Relaxed structures: amorphous Zr57Hf27Ti16 oxide

A learned potential made each cell by melting and quenching, and DFT then relaxed it at 0 K.

A cell of the glass, with its volume free (Hf9O66Ti5Zr19), relaxed in r2SCAN+rVV10:
99
Lattice="10.796 0 0 0 10.796 0 0 0 10.796" pbc="T T T"
Zr 10.283 3.843 0.097
O 9.042 2.013 0.35
O 0.989 5.263 0.279
O 1.562 10.772 0.298
O 6.335 1.479 0.41
O 3.475 3.361 0.543
O 5.907 6.922 0.46
O 0.241 7.937 0.503
O 7.819 9.955 0.458
O 5.819 4.133 0.551
O 3.659 0.97 1.34
O 1.03 2.925 1.28
Hf 6.475 8.765 1.257
Ti 9.506 6.818 1.402
Zr 0.485 9.604 1.525
Hf 8.05 0.744 1.574
O 9.45 5.03 1.661
Ti 5.496 5.568 1.715
O 3.484 6.351 1.65
Zr 5.128 2.458 1.814
O 4.491 9.391 1.768
Zr 2.172 4.597 2.078
O 8.026 7.74 2.254
O 9.705 10.613 2.411
O 7.092 2.269 2.703
O 6.977 5.183 2.669
Ti 3.723 7.819 2.705
O 2.062 9.054 2.705
O 4.404 4.307 2.846
O 10.327 8.068 2.853
O 1.097 5.953 3.023
O 5.509 7.282 3.015
O 6.965 10.157 2.96
Ti 3.407 0.08 3.051
O 10.125 3.005 3.357
O 4.743 1.278 3.599
Zr 8.243 3.661 3.679
Zr 8.783 9.167 3.758
O 1.963 0.8 3.859
O 2.235 3.682 3.993
Zr 0.978 7.566 4.235
O 4.202 9.614 4.197
O 3.077 7.127 4.309
Ti 0.671 2.696 4.448
Hf 6.747 6.274 4.409
O 8.675 5.393 4.678
Zr 5.913 10.791 4.834
O 6.336 4.278 4.925
O 7.784 7.862 5.061
O 10.344 9.268 5.077
Zr 3.931 4.693 5.166
O 10.683 1.235 5.296
O 7.945 10.496 5.349
O 8.22 2.459 5.414
O 5.098 6.448 5.605
Zr 1.6 0.092 5.877
O 0.146 3.771 5.917
O 0.125 6.821 5.861
O 1.826 8.791 5.884
Zr 3.872 8.326 5.997
O 5.72 9.249 6.162
O 5.855 1.214 6.438
O 4.574 3.345 6.458
O 2.575 5.065 6.542
Zr 9.71 5.34 6.479
Hf 9.21 0.751 6.584
O 2.143 2.009 6.619
Zr 6.71 3.157 6.621
O 3.53 10.647 6.554
Zr 7.461 8.649 6.952
Hf 10.62 8.571 7.098
O 7.898 4.739 7.325
O 0.284 10.63 7.349
Hf 4.008 1.571 7.481
O 8.965 7.154 7.473
Zr 1.439 3.801 7.605
O 8.894 9.774 7.652
O 3.828 7.952 7.86
O 8.265 1.838 8.016
O 10.774 5.044 8.258
O 0.88 7.818 8.502
O 6.68 7.765 8.519
O 5.79 2.783 8.669
O 3.039 3.099 8.773
O 5.829 5.547 8.972
Zr 7.829 6.055 8.981
O 3.556 0.742 9.332
Hf 4.837 7.397 9.429
O 0.58 2.724 9.453
O 3.359 5.841 9.626
Zr 4.516 4.185 9.662
Hf 7.522 2.437 9.765
O 8.407 4.196 9.907
Zr 1.597 6.922 10.026
O 5.435 9.273 10.203
Zr 2.093 1.986 10.54
O 3.014 8.294 10.467
O 8.802 6.838 10.551
Hf 3.732 10.119 10.727

A cell of the glass, with its volume free (Hf9O68Ti6Zr19), relaxed in r2SCAN+rVV10:
102
Lattice="10.7852 0 0 0 10.7852 0 0 0 10.7852" pbc="T T T"
O 7.527 1.85 0.046
Zr 7.152 8.587 0.023
Ti 9.739 5.833 0.227
O 0.561 4.429 0.438
Hf 3.985 9.553 0.557
Ti 8.995 0.675 0.773
Zr 4.207 6.243 1.057
O 5.446 7.995 1.131
Hf 7.861 3.556 1.172
O 1.926 2.187 1.366
O 3.701 4.281 1.356
O 6.231 4.657 1.355
O 9.578 2.28 1.476
O 10.518 7.05 1.523
O 2.964 7.914 1.49
Zr 1.054 8.595 1.655
O 10.122 10.167 1.752
O 2.301 10.415 1.756
O 9.353 4.84 1.872
O 7.724 8.562 2.049
O 7.792 0.395 2.203
O 4.648 1.87 2.17
Zr 0.303 3.359 2.27
O 5.096 10.153 2.407
Zr 5.157 3.868 2.93
O 6.933 2.755 2.985
Ti 6.123 0.802 3.069
Zr 2.784 1.204 3.1
O 4.845 6.109 3.115
Ti 8.804 9.737 3.124
Zr 5.98 8.363 3.276
O 0.846 1.653 3.492
O 0.906 4.965 3.498
Zr 10.008 6.26 3.495
O 1.061 8.322 3.65
O 3.244 3.244 3.89
O 9.677 3.275 3.928
O 9.249 8.122 3.97
O 8.303 5.587 4.083
O 7.086 9.979 4.172
O 4.399 8.376 4.497
O 9.754 10.476 4.657
O 2.904 10.684 4.666
O 5.476 0.958 4.808
O 5.887 4.41 4.833
Zr 10.252 1.702 5.045
Zr 7.913 3.875 4.959
Hf 2.48 8.512 5.039
Zr 2.183 4.43 5.079
O 2.778 6.474 5.124
O 6.575 7.377 5.191
O 8.15 1.804 5.33
Hf 4.859 6.191 5.279
O 10.531 6.642 5.684
O 1.065 2.912 5.789
Hf 10.002 8.677 5.801
Hf 7.182 0.272 6.112
O 1.023 9.248 6.248
Zr 4.117 0.169 6.331
O 3.823 4.546 6.341
O 9.139 4.111 6.538
O 8.251 9.292 6.626
O 5.781 9.668 6.784
Ti 6.729 8.073 6.994
O 3.246 9.309 6.994
O 10.373 1.179 7.068
O 3.18 1.805 7.161
O 5.116 6.87 7.21
O 5.685 1.392 7.342
Zr 10.064 5.614 7.358
O 8.229 6.506 7.572
Zr 1.267 2.184 7.733
Hf 4.721 3.301 7.71
O 6.364 4.344 7.891
O 1.939 6.934 7.941
O 7.958 0.681 8.008
O 0.799 4.23 7.952
O 10.349 8.78 8.097
Hf 1.674 8.921 8.33
O 1.309 0.204 8.601
Zr 9.725 10.618 8.569
Hf 3.749 6.663 8.728
O 6.703 7.979 8.888
O 3.433 4.283 9.012
Zr 7.093 5.756 9.115
Zr 6.476 0.926 9.38
O 10.653 6.024 9.414
O 5.204 2.493 9.643
O 3.553 8.494 9.559
O 1.776 2.599 9.726
Ti 1.431 4.838 9.679
O 10.253 1.029 10.142
O 5.255 6.091 10.054
O 8.395 4.512 10.203
O 8.375 10.141 10.226
O 5.746 10.152 10.391
O 3.446 0.627 10.491
O 2.584 6.085 10.452
O 1.16 9.313 10.457
O 8.301 6.933 10.627
Zr 1.415 0.606 10.732
Zr 3.565 2.789 10.778

A cell of the glass, with its volume free (Hf9O66Ti5Zr19), relaxed in r2SCAN+rVV10:
99
Lattice="10.6518 0 0 0 10.6518 0 0 0 10.6518" pbc="T T T"
O 3.904 6.758 0.09
Hf 0.084 7.872 0.295
O 9.667 1.615 0.437
Zr 8.724 4.053 0.46
Zr 1.565 4.738 0.471
Ti 3.404 8.426 0.49
O 8.613 8.42 0.497
Zr 8.543 10.515 0.536
O 6.583 0.514 0.575
Hf 5.219 5.353 0.726
O 2.468 0.349 0.81
O 6.441 7.124 0.754
Ti 0.721 0.915 1.052
Zr 3.544 2.136 1.283
O 10.588 9.765 1.352
O 1.578 2.731 1.504
O 1.881 7.942 1.635
O 10.148 6.647 1.819
O 7.814 2.737 1.862
O 5.13 3.344 1.956
O 7.646 5.245 1.982
Zr 8.025 7.213 2.207
O 4.21 8.64 2.197
O 1.785 5.402 2.408
O 4.496 0.8 2.5
Zr 6.518 1.215 2.54
O 10.071 4.118 2.461
O 4.631 5.774 2.553
O 8.112 10.561 2.56
O 0.29 1.027 2.873
Hf 3.121 7.038 3.162
O 9.383 8.373 3.345
Ti 0.155 6.02 3.42
Hf 0.395 9.58 3.397
Hf 0.785 2.926 3.539
Zr 8.053 3.914 3.543
O 2.31 10.124 3.62
Ti 4.071 9.95 3.652
O 2.884 2.842 3.803
Zr 4.769 4.008 3.949
O 6.959 7.734 3.854
O 6.635 2.454 4.135
O 1.19 7.386 4.119
O 6.151 10.488 4.236
O 9.097 5.756 4.44
Zr 8.024 9.49 4.456
O 6.487 4.982 4.555
O 9.504 3.089 4.716
O 3.541 5.521 4.687
O 3.872 8.28 4.666
O 0.856 4.7 4.839
O 9.969 10.35 4.887
O 0.929 1.786 5.336
O 4.013 0.105 5.461
Hf 7.091 6.627 5.65
O 4.717 2.756 5.682
Zr 2.871 1.785 5.773
Hf 9.551 1.462 6.023
O 7.915 0.092 6.144
Zr 6.093 1.192 6.054
O 8.413 8.162 6.067
Zr 2.352 5.381 6.226
Zr 9.847 4.788 6.258
O 5.593 7.382 6.533
O 7.662 2.525 6.575
Zr 4.184 8.789 6.621
O 2.605 3.628 7.045
O 7.979 5.279 7.036
O 0.524 6.103 7.053
O 3.057 6.966 7.247
O 10.236 3.144 7.28
O 5.63 10.123 7.369
O 2.355 9.399 7.587
O 9.946 0.555 7.723
O 3.308 1.211 7.691
Zr 8.71 9.337 7.751
Hf 6.977 3.743 8.096
O 5.782 1.986 8.174
O 5.096 4.449 8.207
Zr 1.425 7.668 8.264
Hf 3.803 3.021 8.65
O 7.433 7.949 8.562
O 10.215 8.401 8.778
Zr 10.425 2.132 9.098
O 7.837 10.473 9.227
Zr 2.456 0.137 9.266
Zr 5.782 0.246 9.317
O 1.82 2.346 9.376
O 8.368 3.005 9.372
O 0.508 0.279 9.822
O 4.261 9.599 9.83
Ti 7.574 6.85 9.926
O 1.206 6.366 9.954
O 1.857 8.767 9.998
O 4.276 1.573 10.13
O 6.853 4.949 10.055
O 10.605 3.932 10.316
O 9.148 6.103 10.295
O 3.502 4.095 10.63

A cell of the glass, with its volume free (Hf9O66Ti5Zr19), relaxed in r2SCAN+rVV10:
99
Lattice="10.737 0 0 0 10.737 0 0 0 10.737" pbc="T T T"
Hf 7.28 6.722 0.068
Zr 3.282 6.223 0.15
Zr 4.326 1.759 0.344
O 10.105 9.23 0.323
O 5.485 5.78 0.413
O 7.948 10.667 0.599
O 5.963 3.292 0.849
O 1.387 4.124 0.948
O 8.941 6.122 0.936
O 1.844 7.72 0.86
Zr 10.029 4.53 1.133
Hf 3.103 9.321 1.063
O 2.812 0.599 1.185
Ti 6.216 9.864 1.247
Zr 7.662 2.112 1.469
O 7.303 8.175 1.557
O 5.873 0.905 1.706
O 4.827 8.728 2.006
O 3.576 2.817 2.075
O 3.516 5.684 2.086
Hf 9.476 10.036 2.124
Zr 5.239 4.489 2.393
O 8.834 3.568 2.45
O 0.501 10.636 2.811
O 0.313 5.417 2.854
O 8.428 0.89 2.995
Hf 2.513 1.165 3.029
Zr 2.138 4.389 2.98
O 6.797 5.623 2.97
O 2.761 9.613 3.063
O 6.616 9.825 3.275
O 9.32 8.604 3.417
O 6.606 2.842 3.473
Zr 7.541 7.548 3.491
O 1.271 2.63 3.585
O 4.349 0.693 3.94
Hf 4.663 9.254 4.006
O 4.153 4.277 4.093
Zr 6.697 0.921 4.307
Zr 8.093 4.255 4.264
Hf 1.166 9.528 4.44
O 8.755 6.202 4.535
O 1.37 7.535 4.651
Zr 0.047 5.962 4.835
O 5.997 7.825 4.819
O 1.61 4.676 4.994
O 1.869 0.698 5.068
O 9.884 3.819 5.164
O 3.137 9.197 5.478
O 5.62 10.222 5.604
Hf 0.943 2.852 5.733
O 6.674 4.468 5.726
O 10.406 9.855 5.694
O 7.963 0.881 5.939
Zr 3.77 0.729 6.025
Zr 4.547 4.069 6.048
O 5.468 1.982 6.236
O 2.986 2.665 6.249
O 3.599 5.716 6.506
Zr 2.62 7.377 6.52
O 0.68 6.477 6.797
Ti 9.4 10.73 6.832
Zr 6.401 8.602 6.865
O 10.663 1.518 7.148
O 7.154 6.777 7.177
O 8.273 9.338 7.404
Ti 7.281 5.052 7.477
O 4.575 8.047 7.467
O 9.192 4.957 7.551
O 0.857 3.802 7.749
O 3.035 0.129 7.761
Hf 6.638 1.385 7.832
O 7.705 3.061 7.817
O 5.419 4.473 7.973
O 2.143 8.333 8.191
O 5.764 10.276 8.162
Ti 10.62 5.777 8.301
O 10.581 9.933 8.579
O 8.493 0.82 8.674
Zr 9.513 2.917 8.716
Zr 1.313 0.617 8.8
Hf 4.001 9.378 8.845
O 9.921 7.281 9.087
O 5.627 2.208 9.413
O 7.276 5.129 9.49
O 1.675 6.044 9.506
Zr 8.707 9.653 9.544
O 2.828 1.946 9.642
Zr 1.725 3.698 9.679
O 7.166 8.351 9.697
O 0.352 2.013 9.81
Ti 5.653 4.195 9.761
O 10.389 4.517 9.802
Zr 0.85 8.18 9.82
O 2.112 9.904 10.046
O 3.74 4.302 10.113
O 4.039 7.951 10.3
O 8.763 2.857 10.721
O 4.772 10.333 10.668

A cell of the glass, with its volume free (Hf9O68Ti6Zr19), relaxed in r2SCAN+rVV10:
102
Lattice="10.8429 0 0 0 10.8429 0 0 0 10.8429" pbc="T T T"
O 10.763 1.404 0.155
O 0.586 9.644 0.249
O 7.581 0.317 0.487
Hf 4.997 3.897 0.469
O 10.671 6.711 0.743
O 3.031 1.366 0.794
Hf 8.881 1.895 0.999
O 8.589 3.808 1.093
Zr 1.84 5.741 1.086
Zr 1.283 2.593 1.279
O 8.094 6.621 1.318
O 5.355 8.001 1.308
O 3.178 4.297 1.36
O 9.027 9.093 1.425
O 2.114 7.76 1.785
O 5.316 2.472 1.98
O 5.888 4.93 1.977
Hf 9.529 5.367 1.954
Zr 0.058 8.581 2.022
O 0.61 4.499 2.243
O 10.387 2.276 2.319
Zr 7.27 10.184 2.268
O 5.164 10.385 2.409
Zr 6.5 6.814 2.544
Hf 3.897 1.122 2.687
Zr 3.605 8.56 2.923
O 8.148 0.974 2.951
O 1.967 2.007 3.124
O 10.324 7.066 3.294
O 2.8 10.424 3.496
Hf 5.827 3.591 3.609
O 4.704 7.052 3.62
O 7.139 8.515 3.586
O 0.237 9.629 3.664
O 9.222 4.555 3.79
Zr 10.838 3.266 4.145
O 6.768 5.462 4.346
Ti 1.242 0.343 4.413
O 4.644 1.914 4.379
O 4.359 4.536 4.496
O 2.376 8.067 4.495
O 10.42 1.16 4.567
O 7.184 2.869 4.921
O 1.274 4.491 4.936
Hf 10.709 8.013 5.043
Hf 8.472 1.305 5.114
O 6.819 0.027 5.217
O 1.94 1.808 5.526
Hf 8.279 4.849 5.64
Zr 5.094 6.261 5.581
O 9.134 9.023 5.628
Zr 2.907 3.75 5.697
O 9.54 3.134 5.853
O 4.859 8.254 5.935
Zr 7.189 8.813 5.865
O 9.702 6.243 5.984
O 1.311 10.238 5.992
Zr 5.236 0.995 6.163
Hf 2.834 8.744 6.329
O 3.266 5.782 6.425
O 7.091 6.75 6.528
O 3.708 10.659 6.617
O 0.937 7.664 6.667
O 4.581 2.852 6.763
O 8.694 1.035 7.13
Zr 1.943 0.99 7.407
O 7.645 3.939 7.511
O 2.187 3.122 7.588
O 5.377 5.311 7.568
O 7.086 9.55 7.649
Zr 10.635 6.402 7.836
O 6.278 1.397 7.862
Ti 9.087 2.654 7.94
O 10.16 4.251 8.222
O 2.964 8.043 8.198
O 0.207 1.742 8.437
Zr 5.698 3.327 8.403
O 1.473 5.434 8.355
Zr 3.507 5.934 8.498
Zr 6.849 6.307 8.735
O 1.361 10.252 8.714
Ti 0.955 3.691 8.798
O 3.35 1.14 8.869
Zr 7.462 0.128 9.042
O 8.847 6.508 8.962
O 0.101 7.83 9.249
O 5.038 7.156 9.335
O 3.969 4.219 9.5
O 9.292 9.972 9.457
O 8.519 2.023 9.574
Ti 10.823 0.067 9.723
O 5.649 10.353 9.787
O 6.438 4.732 9.938
Zr 1.971 8.548 9.903
O 7.176 8.173 10.051
O 5.409 2.181 10.227
Ti 4.2 0.675 10.272
O 2.613 6.619 10.325
Zr 9.189 7.975 10.42
Ti 5.334 8.592 10.408
O 1.114 3.998 10.598
O 3.598 9.542 10.708

A cell of the glass, with its volume free (Hf9O66Ti5Zr19), relaxed in r2SCAN+rVV10:
99
Lattice="10.5427 0 0 0 10.5427 0 0 0 10.5427" pbc="T T T"
Ti 8.175 8.243 0.099
Ti 2.888 10.301 0.17
O 1.65 1.372 0.319
O 3.204 3.718 0.344
O 8.063 6.421 0.284
O 1.142 9.34 0.32
O 6.858 9.622 0.709
O 5.411 6.741 0.792
O 2.633 6.453 0.877
Hf 10.454 0.414 0.995
O 8.222 4.062 0.976
O 5.62 4.172 1.115
Zr 4.599 2.474 1.23
O 8.695 1.436 1.304
O 0.527 4.211 1.327
O 9.218 9.399 1.583
O 10.521 7.01 1.657
Zr 7.002 5.61 1.895
Zr 4.2 7.882 1.904
O 3.249 9.826 2.036
O 5.776 1.107 2.186
Hf 7.577 0.226 2.404
Zr 9.3 3.229 2.446
O 0.338 1.705 2.567
Hf 1.31 5.658 2.622
O 7.585 7.544 2.658
O 3.371 1.851 2.825
Zr 9.483 8.083 3.246
O 5.478 9.053 3.224
O 2.802 4.406 3.252
O 8.44 4.992 3.334
O 5.478 6.278 3.292
O 2.794 7.143 3.293
Hf 4.379 0.198 3.566
O 7.986 2.142 3.614
Zr 1.732 2.643 3.776
O 0.236 4.148 3.861
O 8.48 9.918 4.033
O 5.487 3.787 4.095
O 0.305 6.697 4.098
O 0.4 9.279 4.143
Hf 4.097 5.355 4.546
Hf 6.455 7.747 4.553
O 5.83 1.025 4.803
Ti 6.785 2.891 4.864
Zr 1.901 8.029 4.934
O 3.213 9.819 4.929
O 0.415 1.742 5.143
O 8.463 7.288 5.06
Zr 9.535 5.34 5.205
O 4.566 7.275 5.284
Zr 9.909 0.03 5.53
O 2.266 5.826 5.599
O 2.619 2.748 5.707
O 7.869 4.277 5.78
O 6.672 9.284 6.036
O 8.182 1.207 6.352
Ti 6.445 0.469 6.514
O 4.68 4.833 6.477
O 6.594 6.695 6.535
O 1.125 9.757 6.508
O 6.113 2.739 6.653
O 0.162 4.253 6.697
O 10.24 6.836 6.689
Ti 0.965 2.643 6.771
O 2.719 7.864 6.796
O 4.497 0.883 7.141
Zr 3.167 9.898 7.06
O 9.255 9.437 7.176
Zr 4.115 2.905 7.31
Zr 4.579 6.952 7.344
Hf 8.288 7.642 7.292
O 10.492 1.268 7.525
Hf 6.663 4.655 7.507
Zr 1.406 6.072 7.473
O 4.763 8.901 7.964
O 8.372 5.788 8.143
O 2.153 3.033 8.229
O 6.835 0.599 8.49
Zr 8.648 1.618 8.465
Zr 0.328 9.631 8.504
O 3.17 5.915 8.599
O 1.306 7.839 8.63
O 7.764 3.433 8.738
O 5.737 6.023 8.791
O 2.303 10.405 8.799
O 4.986 3.655 8.897
O 7.23 8.415 9.025
O 0.512 5.413 9.458
O 10.008 2.888 9.62
O 9.668 8.102 9.603
Zr 5.726 9.811 9.584
O 9.596 0.245 9.7
Zr 9.023 4.746 9.769
Zr 1.375 3.286 10.19
Zr 4.418 5.318 10.182
O 4.423 0.89 10.39
Hf 1.002 7.248 10.481
O 4.02 8.825 10.472
